Relaxed structures from a DFT study of these cases:
- a 2-atom Cu cluster on α-cristobalite SiO2(101) with 2.4 OSiMe3 and 2.4 OH per nm²
- a single Cu adatom on α-cristobalite SiO2(101) with 2.4 OSiMe3 and 2.4 OH per nm²
- a 3-atom Cu cluster on α-cristobalite SiO2(101) with 2.4 OSiMe3 and 2.4 OH per nm²
- a 4-atom Cu cluster on α-cristobalite SiO2(101) with 2.4 OSiMe3 and 2.4 OH per nm²
- a 5-atom Cu cluster on α-cristobalite SiO2(101) with 2.4 OSiMe3 and 2.4 OH per nm²
- a 6-atom Cu cluster on α-cristobalite SiO2(101) with 2.4 OSiMe3 and 2.4 OH per nm²

They can include metastable forms and reference structures, such as a clean host or a free molecule. Learned potentials proposed many of the starting structures, and made any amorphous part.

A clean slab (C12H48O64Si36), relaxed in PBEsol with the first 40 atoms held:
160
Lattice="12.8567 0 0 -2.0524 12.6918 0 0 0 30.6" pbc="T T F"
H 7.08 2.814 2
H 3.353 5.987 2
H -0.375 9.16 2
H 8.755 12.333 2
H 1.73 0.184 2.474
H 10.859 3.357 2.474
H 7.132 6.53 2.474
H 3.405 9.703 2.474
O 5.86 1.102 3.332
O 2.133 4.275 3.332
O 11.262 7.448 3.332
O 7.535 10.621 3.332
Si 6.589 2.542 3.355
Si 2.862 5.715 3.355
Si -0.866 8.888 3.355
Si 8.264 12.061 3.355
Si 2.254 0.295 3.843
O 9.267 0.518 3.773
Si 11.383 3.467 3.843
O 5.539 3.691 3.773
Si 7.656 6.64 3.843
O 1.812 6.864 3.773
Si 3.929 9.813 3.843
O 10.941 10.037 3.773
O 0 2.816 3.898
O 9.129 5.989 3.898
O 5.402 9.162 3.898
O 1.675 12.335 3.898
Si 5.232 0.017 4.345
O 2.383 1.84 4.29
Si 1.505 3.19 4.345
O 11.512 5.013 4.29
Si 10.634 6.363 4.345
O 7.785 8.186 4.29
Si 6.907 9.536 4.345
O 4.058 11.358 4.29
O 7.806 2.577 4.414
O 4.078 5.75 4.414
O 0.351 8.923 4.414
O 9.481 12.096 4.414
Si 9.105 1.721 4.849
Si 1.65 8.069 4.848
O 10.417 2.671 4.883
Si 5.379 4.89 4.861
O 6.688 5.845 4.882
O 2.964 9.016 4.882
Si 10.78 11.234 4.866
O -0.768 12.191 4.881
O 5.296 0.631 5.849
O 10.685 6.987 5.844
O 1.511 3.793 5.866
O 6.952 10.146 5.857
O 8.869 1.129 6.335
O 1.407 7.495 6.34
O 5.174 4.299 6.358
O 10.584 10.644 6.366
O 2.149 11.388 7.244
Si 4.869 0.172 7.344
O 0.505 1.87 7.342
O 9.647 5.039 7.26
Si 10.279 6.532 7.345
O 5.922 8.196 7.276
Si 1.137 3.361 7.389
Si 6.542 9.691 7.361
O 3.645 6.944 7.624
O 11.096 0.574 7.657
O 7.381 3.779 7.743
Si 9.594 1.156 7.782
Si 5.861 4.327 7.831
Si 2.146 7.529 7.78
O -0.095 10.103 7.794
O 3.754 1.194 7.924
O 9.153 7.536 7.936
Si -1.611 10.668 7.852
O 5.417 10.691 7.969
O 0.036 4.357 8.056
Si 12.541 0.878 8.335
O 2.447 3.428 8.342
Si 8.875 4.065 8.309
O 11.568 6.599 8.322
Si 5.096 7.231 8.289
Si 1.404 10.428 8.328
O 6.136 0.21 8.353
O 9.675 2.657 8.401
O 2.22 9.025 8.416
O 7.808 9.749 8.368
O 5.893 5.83 8.451
O -1.559 12.173 8.464
O 8.749 0.217 8.787
O 5.027 3.367 8.831
O 1.324 6.579 8.79
O 10.384 9.722 8.846
Si 3.657 2.497 8.891
Si -0.053 5.734 8.922
Si 9.03 8.831 8.915
Si 5.34 12.027 8.896
O 12.408 1.477 9.844
O 8.89 4.668 9.82
O 4.973 7.862 9.786
O 1.44 11.074 9.822
H 12.02 2.364 9.929
H 4.611 8.762 9.858
H 1.127 11.99 9.922
H 8.517 5.554 9.96
O 3.394 1.973 10.393
O 8.769 8.312 10.413
O 5.165 11.614 10.447
O -0.263 5.444 10.499
H 0.237 8.575 10.515
H 7.698 2.069 10.915
H 11.384 8.298 10.926
H 5.989 1.626 11.147
C -0.443 8.212 11.303
H 9.929 0.137 11.432
H 2.47 6.721 11.377
H 0.991 3.671 11.509
C 6.995 1.553 11.589
H 4.081 4.769 11.608
H 6.421 9.792 11.637
Si 0.03 6.482 11.799
H 7.287 5.882 11.889
Si 5.458 12.475 11.863
H 0.735 1.983 12.009
Si 3.143 2.483 11.97
H 5.803 8.161 11.962
Si 8.272 8.158 11.997
H 9.048 5.754 12.138
C 1.343 2.883 12.193
H 5.323 3.629 12.176
C 1.837 6.49 12.248
H -0.332 8.902 12.156
C 6.58 8.887 12.241
C 4.272 3.932 12.297
C 7.278 12.454 12.278
C 8.153 6.339 12.397
H 6.996 2.104 12.544
H 7.647 11.454 12.548
H 2.168 5.533 12.675
H 3.021 0.142 12.791
H 9.688 10.053 12.77
H 3.402 11.506 12.859
H 2.013 7.275 13.004
H 9.514 0.43 13.136
H 4.641 0.829 13.084
C 3.565 1.054 13.085
H 10.815 5.886 13.072
H 10.47 8.497 13.137
C 9.502 9.019 13.103
H 1.158 3.217 13.228
C 11.9 5.823 13.236
C 4.447 11.628 13.18
H 4.142 4.309 13.325
H 6.451 9.152 13.303
H -0.703 4.766 13.418
H 4.851 10.626 13.389
H 7.981 6.223 13.481
H 3.273 1.293 14.121
H 9.103 9.061 14.13
H 4.455 12.202 14.121
H -0.718 6.39 14.15

A slab (C12CuH48O64Si36, net moment 1 μB), relaxed in PBEsol with the first 40 atoms held:
161
Lattice="12.8567 0 0 -2.0524 12.6918 0 0 0 30.6" pbc="T T F"
H 7.08 2.814 2
H 3.353 5.987 2
H -0.375 9.16 2
H 8.755 12.333 2
H 1.73 0.184 2.474
H 10.859 3.357 2.474
H 7.132 6.53 2.474
H 3.405 9.703 2.474
O 5.86 1.102 3.332
O 2.133 4.275 3.332
O 11.262 7.448 3.332
O 7.535 10.621 3.332
Si 6.589 2.542 3.355
Si 2.862 5.715 3.355
Si -0.866 8.888 3.355
Si 8.264 12.061 3.355
Si 2.254 0.294 3.843
O 9.266 0.518 3.774
Si 11.383 3.467 3.843
O 5.539 3.691 3.774
Si 7.656 6.64 3.843
O 1.812 6.864 3.774
Si 3.929 9.813 3.843
O 10.942 10.037 3.774
O 0 2.816 3.898
O 9.129 5.989 3.898
O 5.402 9.162 3.898
O 1.675 12.335 3.898
Si 5.232 0.017 4.345
O 2.383 1.84 4.29
Si 1.505 3.19 4.345
O 11.512 5.013 4.29
Si 10.634 6.363 4.345
O 7.785 8.186 4.29
Si 6.907 9.536 4.345
O 4.058 11.358 4.29
O 7.806 2.577 4.414
O 4.078 5.75 4.414
O 0.351 8.923 4.414
O 9.48 12.096 4.414
Si 9.106 1.717 4.848
Si 1.649 8.069 4.849
O 10.412 2.676 4.884
Si 5.38 4.891 4.863
O 6.689 5.846 4.883
O 2.964 9.015 4.883
Si 10.78 11.234 4.865
O -0.769 12.192 4.881
O 5.299 0.637 5.847
O 10.692 7.009 5.834
O 1.499 3.778 5.872
O 6.958 10.147 5.857
O 8.882 1.09 6.32
O 1.399 7.5 6.342
O 5.184 4.317 6.369
O 10.575 10.636 6.359
O 9.522 5.149 7.245
O 2.011 11.489 7.24
Si 4.794 0.243 7.336
Si 10.201 6.622 7.324
O 5.798 8.285 7.28
O 0.36 1.972 7.417
Si 1.063 3.426 7.402
Si 6.476 9.757 7.356
O 3.576 6.938 7.71
O 11.05 0.542 7.776
Si 9.566 1.175 7.786
O 3.709 1.334 7.842
Si 2.102 7.595 7.797
O 9.089 7.677 7.839
O -0.147 10.073 7.849
O 7.325 3.811 7.869
Si 5.813 4.392 7.866
Si -1.641 10.707 7.853
O 5.37 10.818 7.888
O 0.003 4.527 7.969
O 9.683 2.72 8.272
Si 8.858 4.102 8.287
Si 5.039 7.292 8.317
Si 1.351 10.479 8.331
O 6.017 0.253 8.4
Si 12.505 0.902 8.422
O 2.344 3.494 8.395
O 5.878 5.911 8.44
O 11.439 6.68 8.366
O 2.236 9.113 8.361
O 7.695 9.8 8.425
O -1.517 12.229 8.39
O 8.634 0.35 8.811
O 1.205 6.747 8.839
Si 3.584 2.569 8.888
O 4.928 3.484 8.868
Si -0.137 5.843 8.901
Si 8.964 8.905 8.901
O 10.293 9.833 8.864
Si 5.264 12.098 8.887
O 9.013 4.651 9.838
O 4.945 7.917 9.817
O 1.411 11.099 9.835
H 4.627 8.832 9.906
O 12.447 1.371 9.965
H 1.076 12.004 9.965
H 8.664 5.534 10.067
H 11.923 2.194 10.238
O 3.354 1.972 10.368
O 8.755 8.289 10.374
O 5.13 11.609 10.422
O -0.349 5.533 10.501
H 0.354 8.701 10.616
Cu 10.935 4.046 10.705
H 11.48 8.416 10.924
H 7.771 2.066 11.022
H 6.043 1.628 11.117
H 2.494 6.718 11.278
C -0.367 8.309 11.349
H 9.921 0.173 11.416
C 7.017 1.53 11.622
H 0.968 3.622 11.555
H 4.114 4.74 11.562
H 6.395 9.729 11.647
Si 0.068 6.562 11.811
H 7.425 5.824 11.865
Si 5.464 12.44 11.85
Si 3.155 2.467 11.96
H 5.821 8.083 11.979
Si 8.295 8.152 11.972
H 0.754 1.964 12.126
H 5.349 3.598 12.138
H 9.182 5.779 12.206
C 1.889 6.471 12.164
C 6.586 8.827 12.246
H -0.301 8.962 12.236
C 7.288 12.398 12.227
C 1.366 2.871 12.254
C 4.301 3.911 12.262
C 8.247 6.333 12.397
H 7.675 11.383 12.394
H 2.191 5.483 12.534
H 6.955 2.039 12.599
H 9.663 10.1 12.709
H 3.04 0.126 12.786
H 2.127 7.211 12.947
H 3.422 11.452 12.867
H 4.686 0.788 12.981
C 3.616 1.028 13.047
H 9.534 0.291 13.142
H 10.497 8.574 13.083
C 9.513 9.063 13.051
C 4.472 11.577 13.172
H 1.221 3.242 13.283
H 4.181 4.303 13.285
H 12.009 4.808 13.286
C -0.882 5.91 13.275
H 10.918 6.213 13.276
H 6.471 9.089 13.311
H 4.883 10.576 13.373
H 8.028 6.227 13.474
H 3.39 1.272 14.098
H 9.121 9.104 14.081
H 4.489 12.147 14.114
H -0.425 6.274 14.211

A clean slab (C12H48O64Si36), relaxed in rev-vdW-DF2 with the first 40 atoms held:
160
Lattice="12.8567 0 0 -2.0524 12.6918 0 0 0 30.6" pbc="T T F"
H 7.08 2.814 2
H 3.353 5.987 2
H -0.375 9.16 2
H 8.755 12.333 2
H 1.73 0.184 2.474
H 10.859 3.357 2.474
H 7.132 6.53 2.474
H 3.405 9.703 2.474
O 5.86 1.102 3.332
O 2.133 4.275 3.332
O 11.262 7.448 3.332
O 7.535 10.621 3.332
Si 6.589 2.542 3.355
Si 2.862 5.715 3.355
Si -0.866 8.888 3.355
Si 8.264 12.061 3.355
Si 2.254 0.295 3.843
O 9.267 0.518 3.773
Si 11.383 3.467 3.843
O 5.539 3.691 3.773
Si 7.656 6.64 3.843
O 1.812 6.864 3.773
Si 3.929 9.813 3.843
O 10.941 10.037 3.773
O 0 2.816 3.898
O 9.129 5.989 3.898
O 5.402 9.162 3.898
O 1.675 12.335 3.898
Si 5.232 0.017 4.345
O 2.383 1.84 4.29
Si 1.505 3.19 4.345
O 11.512 5.013 4.29
Si 10.634 6.363 4.345
O 7.785 8.186 4.29
Si 6.907 9.536 4.345
O 4.058 11.358 4.29
O 7.806 2.577 4.414
O 4.078 5.75 4.414
O 0.351 8.923 4.414
O 9.481 12.096 4.414
Si 9.104 1.719 4.853
O 10.418 2.672 4.893
Si 5.378 4.887 4.866
O 6.689 5.845 4.892
Si 1.649 8.066 4.856
O 2.965 9.016 4.892
Si 10.779 11.23 4.874
O -0.766 12.191 4.892
O 5.289 0.638 5.848
O 10.681 7.008 5.839
O 1.513 3.806 5.865
O 6.939 10.155 5.859
O 8.864 1.108 6.332
O 1.405 7.474 6.344
O 5.172 4.278 6.359
O 10.581 10.624 6.372
O 9.598 5.068 7.236
Si 4.823 0.197 7.339
O 0.47 1.887 7.33
Si 10.235 6.563 7.334
O 5.862 8.222 7.276
O 2.101 11.408 7.253
Si 1.101 3.383 7.384
Si 6.49 9.719 7.361
O 11.089 0.527 7.672
O 3.627 6.886 7.665
Si 9.595 1.145 7.779
O 7.376 3.726 7.766
Si 5.863 4.309 7.833
Si 2.135 7.511 7.793
O -0.111 10.053 7.834
O 3.698 1.236 7.878
O 9.101 7.581 7.898
Si -1.621 10.653 7.867
O 5.36 10.736 7.946
O -0.017 4.39 8.013
Si 12.541 0.868 8.332
Si 8.881 4.055 8.294
O 11.508 6.63 8.337
Si 5.091 7.212 8.295
Si 1.397 10.412 8.34
O 6.08 0.254 8.367
O 9.72 2.664 8.36
O 2.391 3.459 8.372
O 5.937 5.83 8.423
O 2.248 9.023 8.398
O 7.74 9.779 8.396
O -1.526 12.175 8.446
O 8.711 0.248 8.791
O 4.99 3.384 8.838
O 1.274 6.6 8.81
Si 3.615 2.513 8.883
Si -0.108 5.748 8.914
Si 8.972 8.851 8.917
O 10.329 9.749 8.866
Si 5.291 12.064 8.892
O 12.414 1.465 9.846
O 8.922 4.658 9.81
O 4.989 7.819 9.808
O 1.448 11.044 9.846
H 4.559 8.684 9.917
H 11.987 2.332 9.952
H 8.491 5.514 9.97
H 1.099 11.943 9.98
O 3.368 1.96 10.384
O 8.703 8.292 10.404
O -0.324 5.427 10.487
H 0.075 8.556 10.511
O 5.125 11.667 10.452
H 7.769 2.147 10.796
H 11.223 8.267 10.897
H 6.052 1.745 11.019
H 9.944 0.2 11.32
H 3.919 4.918 11.292
C -0.613 8.194 11.29
H 6.325 9.805 11.444
C 7.048 1.672 11.478
H 0.913 3.621 11.451
H 2.324 6.779 11.503
H 6.968 5.941 11.617
H 5.27 3.898 11.829
Si -0.128 6.466 11.807
Si 5.476 12.587 11.825
Si 3.156 2.615 11.92
C 4.218 4.154 12.025
Si 8.107 8.121 11.958
H 0.786 1.971 12.099
H 5.645 8.326 12.147
H -0.523 8.89 12.139
C 1.336 2.921 12.183
H 8.643 5.643 12.168
C 6.491 9.024 12.196
C 7.313 12.543 12.19
C 7.774 6.306 12.276
C 1.659 6.546 12.35
H 7.044 2.263 12.408
H 7.678 11.544 12.464
H 2.008 5.62 12.82
H 10.612 5.701 12.884
H 9.639 9.848 12.889
H 3.418 11.706 12.891
H 3.259 0.357 12.959
H 9.589 0.53 13.029
H 4.163 4.613 13.025
H 1.767 7.36 13.086
H 4.796 1.225 13.195
C 3.707 1.341 13.169
H 1.161 3.327 13.192
C 11.672 5.743 13.169
H 10.284 8.223 13.209
C 9.364 8.816 13.159
H 6.489 9.498 13.189
C 4.465 11.825 13.202
H 7.404 6.2 13.309
H 11.998 4.716 13.393
H 4.847 10.831 13.468
H 11.755 6.333 14.095
H 4.485 12.45 14.108
H 3.376 1.646 14.175
H 8.922 8.84 14.168

A slab (C12CuH48O64Si36, net moment 1 μB), relaxed in rev-vdW-DF2 with the first 40 atoms held:
161
Lattice="12.8567 0 0 -2.0524 12.6918 0 0 0 30.6" pbc="T T F"
H 7.08 2.814 2
H 3.353 5.987 2
H -0.375 9.16 2
H 8.755 12.333 2
H 1.73 0.184 2.474
H 10.859 3.357 2.474
H 7.132 6.53 2.474
H 3.405 9.703 2.474
O 5.86 1.102 3.332
O 2.133 4.275 3.332
O 11.262 7.448 3.332
O 7.535 10.621 3.332
Si 6.589 2.542 3.355
Si 2.862 5.715 3.355
Si -0.866 8.888 3.355
Si 8.264 12.061 3.355
Si 2.254 0.294 3.843
O 9.266 0.518 3.774
Si 11.383 3.467 3.843
O 5.539 3.691 3.774
Si 7.656 6.64 3.843
O 1.812 6.864 3.774
Si 3.929 9.813 3.843
O 10.942 10.037 3.774
O 0 2.816 3.898
O 9.129 5.989 3.898
O 5.402 9.162 3.898
O 1.675 12.335 3.898
Si 5.232 0.017 4.345
O 2.383 1.84 4.29
Si 1.505 3.19 4.345
O 11.512 5.013 4.29
Si 10.634 6.363 4.345
O 7.785 8.186 4.29
Si 6.907 9.536 4.345
O 4.058 11.358 4.29
O 7.806 2.577 4.414
O 4.078 5.75 4.414
O 0.351 8.923 4.414
O 9.48 12.096 4.414
Si 9.105 1.714 4.854
O 10.413 2.676 4.895
Si 5.378 4.888 4.866
O 6.69 5.844 4.893
Si 1.649 8.067 4.852
O 2.966 9.015 4.892
Si 10.779 11.23 4.873
O -0.767 12.192 4.891
O 5.292 0.65 5.845
O 10.69 7.011 5.838
O 1.486 3.799 5.871
O 6.961 10.161 5.853
O 8.883 1.067 6.322
O 1.397 7.479 6.339
O 5.17 4.29 6.364
O 10.579 10.614 6.364
O 2.033 11.464 7.231
Si 4.786 0.238 7.332
O 9.531 5.151 7.268
Si 10.214 6.631 7.338
O 5.836 8.268 7.277
O 0.372 1.956 7.388
Si 1.05 3.429 7.402
Si 6.478 9.761 7.352
O 3.613 6.903 7.664
O 11.067 0.498 7.777
Si 9.581 1.138 7.785
O 3.678 1.308 7.844
O 7.341 3.749 7.82
Si 2.131 7.553 7.783
O -0.124 10.034 7.845
Si 5.829 4.349 7.851
O 9.093 7.685 7.851
Si -1.618 10.68 7.856
O 5.348 10.808 7.87
O -0.032 4.488 8.012
O 9.724 2.694 8.256
Si 8.865 4.062 8.261
Si 5.071 7.254 8.294
O 2.273 9.077 8.35
Si 1.381 10.442 8.323
O 6.019 0.271 8.39
Si 12.534 0.875 8.396
O 2.345 3.499 8.387
O 5.927 5.875 8.418
O 11.46 6.684 8.373
O 7.7 9.831 8.421
O -1.467 12.214 8.371
O 8.641 0.323 8.816
O 1.246 6.69 8.818
Si 3.575 2.557 8.884
O 4.942 3.447 8.858
Si -0.127 5.828 8.935
Si 8.956 8.919 8.912
O 10.3 9.835 8.881
Si 5.251 12.086 8.878
O 8.976 4.57 9.84
O 4.956 7.861 9.804
O 1.447 11.069 9.831
O 12.492 1.36 9.943
H 4.541 8.734 9.915
H 1.057 11.948 9.98
H 8.578 5.417 10.116
H 11.863 2.058 10.259
O 3.34 1.979 10.375
O 8.711 8.31 10.384
O 5.095 11.59 10.409
O -0.32 5.559 10.524
H 0.175 8.706 10.464
H 7.733 2.025 10.947
H 11.339 8.407 10.907
H 5.994 1.643 11.035
Cu 10.276 3.547 11.134
H 2.464 6.803 11.264
C -0.483 8.349 11.27
H 0.957 3.717 11.437
H 4.056 4.872 11.38
H 7.8 12.66 11.451
C 6.956 1.534 11.556
H 6.276 9.682 11.56
H 7.322 5.851 11.82
Si 0.027 6.631 11.793
Si 5.36 12.435 11.848
Si 3.148 2.602 11.929
H 5.338 3.772 11.927
Si 8.217 8.167 11.975
C 4.296 4.075 12.099
H 5.745 8.072 12.074
H -0.372 9.059 12.105
H 0.746 2.113 12.161
C 1.355 3.028 12.194
H 9.073 5.786 12.204
C 1.858 6.669 12.171
C 6.502 8.848 12.237
C 7.173 12.374 12.31
C 8.138 6.34 12.379
H 6.903 2.082 12.51
H 2.199 5.761 12.685
H 9.624 10.085 12.704
H 7.5 11.389 12.666
H 3.235 11.526 12.742
H 2.062 7.525 12.834
H 3.1 0.307 12.872
H 9.426 0.414 13.11
C 3.6 1.252 13.136
H 4.231 4.509 13.11
C 9.433 9.066 13.074
C 4.268 11.593 13.111
H 4.679 1.068 13.184
H 1.221 3.49 13.185
H 10.874 6.082 13.192
H 10.398 8.551 13.151
C -0.893 6.02 13.301
H 6.412 9.209 13.273
H 4.619 10.57 13.308
H 7.892 6.216 13.447
H -0.639 4.971 13.515
H 3.26 1.532 14.146
H 9.014 9.153 14.09
H 4.257 12.138 14.067
H -0.61 6.626 14.177

A slab (C12Cu2H48O64Si36), relaxed in r2SCAN+rVV10 with the first 40 atoms held:
162
Lattice="12.8567 0 0 -2.0524 12.6918 0 0 0 30.6" pbc="T T F"
H 7.08 2.814 2
H 3.353 5.987 2
H -0.375 9.16 2
H 8.755 12.333 2
H 1.73 0.184 2.474
H 10.859 3.357 2.474
H 7.132 6.53 2.474
H 3.405 9.703 2.474
O 5.86 1.102 3.332
O 2.133 4.275 3.332
O 11.262 7.448 3.332
O 7.535 10.621 3.332
Si 6.589 2.542 3.355
Si 2.862 5.715 3.355
Si -0.866 8.888 3.355
Si 8.264 12.061 3.355
Si 2.254 0.294 3.843
O 9.266 0.518 3.774
Si 11.383 3.467 3.843
O 5.539 3.691 3.774
Si 7.656 6.64 3.843
O 1.812 6.864 3.774
Si 3.929 9.813 3.843
O 10.942 10.037 3.774
O 0 2.816 3.898
O 9.129 5.989 3.898
O 5.402 9.162 3.898
O 1.675 12.335 3.898
Si 5.232 0.017 4.345
O 2.383 1.84 4.29
Si 1.505 3.19 4.345
O 11.512 5.013 4.29
Si 10.634 6.363 4.345
O 7.785 8.186 4.29
Si 6.907 9.536 4.345
O 4.058 11.358 4.29
O 7.806 2.577 4.414
O 4.078 5.75 4.414
O 0.351 8.923 4.414
O 9.48 12.096 4.414
Si 9.104 1.724 4.835
Si 5.375 4.891 4.844
Si 1.653 8.066 4.845
O 10.411 2.672 4.867
O 6.681 5.842 4.866
O 2.954 9.022 4.863
Si 10.776 11.237 4.851
O -0.774 12.189 4.866
O 5.282 0.656 5.827
O 1.524 3.804 5.847
O 10.676 6.994 5.83
O 6.923 10.137 5.858
O 8.885 1.132 6.316
O 5.163 4.267 6.315
O 1.484 7.465 6.329
O 10.551 10.66 6.341
O 9.495 5.126 7.222
O 1.993 11.487 7.176
Si 4.752 0.243 7.29
O 0.374 1.956 7.294
Si 1.059 3.42 7.345
Si 10.175 6.593 7.309
O 5.776 8.275 7.285
Si 6.45 9.736 7.355
O 11.03 0.574 7.762
Si 9.55 1.206 7.779
O 3.667 1.318 7.806
O 7.323 3.712 7.762
Si 5.831 4.335 7.782
Si 2.115 7.583 7.814
O 9.083 7.663 7.82
O -0.182 10.107 7.799
Si -1.674 10.713 7.829
O -0.027 4.48 7.904
O 3.596 6.957 7.885
O 5.361 10.806 7.908
O 5.98 0.252 8.338
Si 12.51 0.925 8.316
O 9.672 2.726 8.326
Si 8.812 4.095 8.268
O 5.956 5.858 8.29
O 11.418 6.629 8.334
O 2.171 9.121 8.302
Si 1.319 10.486 8.265
O 2.312 3.469 8.364
Si 5.118 7.246 8.359
O 7.683 9.782 8.401
O -1.567 12.235 8.38
O 8.601 0.348 8.757
Si 3.572 2.567 8.828
O 4.915 3.465 8.786
Si -0.155 5.792 8.842
O 1.167 6.714 8.784
O 10.267 9.831 8.819
Si 5.224 12.123 8.823
Si 8.951 8.892 8.869
O 1.365 11.176 9.735
O 12.48 1.531 9.821
O 8.843 4.702 9.771
H 0.985 12.055 9.84
H 12.139 2.422 9.945
H 8.362 5.518 9.943
O 5.282 7.775 9.864
O 3.358 1.992 10.315
H 4.568 8.312 10.341
O 8.782 8.297 10.347
H 7.517 2.263 10.414
O -0.345 5.373 10.389
O 5.051 11.785 10.419
H -0.005 8.48 10.544
H 11.136 8.172 10.846
H 5.931 1.78 11.009
Cu 3.869 10.22 11.002
H 6.419 9.78 11.117
H 7.908 12.043 11.11
H 3.842 4.923 11.234
H 9.897 1.101 11.254
C 6.991 1.819 11.261
H 6.687 6.224 11.287
C -0.723 8.089 11.273
H 2.164 6.644 11.368
H 0.942 3.595 11.474
Si 7.66 0.133 11.662
C 9.527 0.17 11.687
H 5.232 3.974 11.738
Si -0.243 6.355 11.732
Cu 2.8 8.388 11.674
Si 3.183 2.603 11.855
Si 8.116 8.161 11.861
C 4.182 4.175 11.956
H 0.824 1.949 12.095
H 7.12 2.498 12.11
H 8.185 5.663 12.081
C 7.422 6.445 12.065
H -0.67 8.744 12.146
C 6.811 9.454 12.081
C 1.377 2.886 12.181
C 1.544 6.497 12.283
H 5.959 9.073 12.649
H 7.219 10.319 12.604
H 9.912 0.099 12.707
H 3.514 0.315 12.729
H 10.527 5.463 12.692
H 1.966 5.641 12.806
H 4.129 4.629 12.949
C 3.813 1.319 13.043
C 11.568 5.521 13.02
H 6.889 6.396 13.02
H 1.633 7.37 12.96
H 9.872 9.467 13.005
H 4.898 1.335 13.128
H 1.231 3.275 13.193
H 11.923 4.498 13.165
H 10.195 7.743 13.215
C 9.408 8.49 13.162
H 3.831 11.953 13.164
C 4.897 12.173 13.251
H 5.393 11.26 13.578
H 7.074 0.234 14.037
H 3.4 1.488 14.041
H 11.597 6.031 13.985
H 8.905 8.517 14.134

A slab (C12Cu2H48O64Si36), relaxed in r2SCAN+rVV10 with the first 40 atoms held:
162
Lattice="12.8567 0 0 -2.0524 12.6918 0 0 0 30.6" pbc="T T F"
H 7.08 2.814 2
H 3.353 5.987 2
H -0.375 9.16 2
H 8.755 12.333 2
H 1.73 0.184 2.474
H 10.859 3.357 2.474
H 7.132 6.53 2.474
H 3.405 9.703 2.474
O 5.86 1.102 3.332
O 2.133 4.275 3.332
O 11.262 7.448 3.332
O 7.535 10.621 3.332
Si 6.589 2.542 3.355
Si 2.862 5.715 3.355
Si -0.866 8.888 3.355
Si 8.264 12.061 3.355
Si 2.254 0.294 3.843
O 9.266 0.518 3.774
Si 11.383 3.467 3.843
O 5.539 3.691 3.774
Si 7.656 6.64 3.843
O 1.812 6.864 3.774
Si 3.929 9.813 3.843
O 10.942 10.037 3.774
O 0 2.816 3.898
O 9.129 5.989 3.898
O 5.402 9.162 3.898
O 1.675 12.335 3.898
Si 5.232 0.017 4.345
O 2.383 1.84 4.29
Si 1.505 3.19 4.345
O 11.512 5.013 4.29
Si 10.634 6.363 4.345
O 7.785 8.186 4.29
Si 6.907 9.536 4.345
O 4.058 11.358 4.29
O 7.806 2.577 4.414
O 4.078 5.75 4.414
O 0.351 8.923 4.414
O 9.48 12.096 4.414
Si 9.102 1.724 4.832
Si 1.649 8.065 4.841
O 10.412 2.669 4.867
Si 5.375 4.89 4.85
O 6.681 5.843 4.867
O 2.952 9.021 4.869
Si 10.777 11.236 4.854
O -0.772 12.187 4.867
O 5.295 0.653 5.826
O 1.553 3.81 5.842
O 10.688 6.986 5.836
O 6.91 10.14 5.856
O 8.858 1.135 6.306
O 5.167 4.291 6.335
O 1.44 7.463 6.322
O 10.577 10.655 6.349
O 9.485 5.127 7.216
O 2.031 11.496 7.22
Si 4.798 0.261 7.302
O 0.414 1.936 7.255
Si 1.074 3.41 7.332
Si 10.184 6.584 7.318
O 5.77 8.282 7.293
Si 6.444 9.75 7.361
O 11.044 0.587 7.667
Si 9.56 1.208 7.752
O 3.696 1.324 7.801
O 7.309 3.739 7.803
Si 5.816 4.357 7.816
O 3.574 6.922 7.815
Si 2.087 7.534 7.798
O 9.1 7.662 7.826
Si -1.677 10.723 7.849
O -0.027 4.464 7.862
O -0.165 10.142 7.856
O 5.361 10.814 7.929
Si 1.357 10.457 8.247
O 6.022 0.274 8.345
Si 12.501 0.938 8.274
O 9.681 2.729 8.297
Si 8.816 4.095 8.272
O 5.923 5.882 8.343
Si 5.067 7.262 8.341
O 2.18 9.079 8.298
O 2.309 3.458 8.374
O 11.418 6.595 8.358
O 7.697 9.788 8.38
O -1.584 12.244 8.395
O 8.652 0.339 8.745
Si 3.57 2.559 8.842
O 4.898 3.481 8.815
O 1.159 6.68 8.791
O 10.279 9.821 8.832
Si -0.156 5.74 8.853
Si 8.95 8.892 8.872
Si 5.262 12.132 8.863
O 12.416 1.573 9.761
O 8.885 4.696 9.778
O 5.128 7.869 9.829
O 1.496 11.075 9.784
H 12.058 2.46 9.87
H 8.326 5.449 9.997
H 1.269 11.999 9.959
O 3.342 1.927 10.304
H 4.374 8.253 10.329
O 8.74 8.308 10.347
O -0.324 5.23 10.367
O 5.098 11.827 10.433
H 7.507 2.309 10.505
H 0.07 8.208 10.833
H 11.16 8.038 10.884
H 5.904 1.808 11.033
H 6.569 6.233 11.067
Cu 2.519 9.941 11.062
H 6.179 9.721 11.151
H 7.945 12.14 11.221
H 9.844 1.196 11.276
C 6.955 1.839 11.323
H 3.557 4.806 11.395
C -0.774 7.844 11.43
H 0.767 3.261 11.566
Si 7.641 0.14 11.685
C 9.509 0.27 11.748
Si -0.48 6.048 11.819
Si 7.989 8.139 11.819
Si 3.08 2.42 11.88
H 5.015 3.953 11.902
C 7.211 6.446 11.925
H 0.788 1.544 11.957
C 3.945 4.057 12.092
H 10.098 5.145 12.121
H 7.938 5.642 12.052
C 6.736 9.476 12.053
C 1.252 2.505 12.184
H 7.053 2.494 12.193
H 1.934 6.352 12.218
H -0.785 8.44 12.345
Cu 3.307 8.384 12.398
H 7.231 10.379 12.414
H 3.456 0.111 12.693
C 11.02 5.135 12.704
H 9.873 0.271 12.778
H 11.325 4.09 12.811
C 1.093 5.973 12.811
H 6.56 6.421 12.805
H 6 9.177 12.807
C 3.789 1.111 12.992
H 4.877 1.112 12.999
H 3.814 4.452 13.102
H 9.778 9.285 13.08
H 3.889 11.734 13.122
H 1.051 2.737 13.234
H 1.34 4.978 13.176
H 9.973 7.535 13.224
C 9.242 8.339 13.181
C 4.896 12.133 13.265
H 5.514 11.32 13.644
H 10.814 5.523 13.703
H 0.986 6.638 13.673
H 6.905 0.215 14.037
H 3.449 1.267 14.019
H 8.711 8.362 14.137
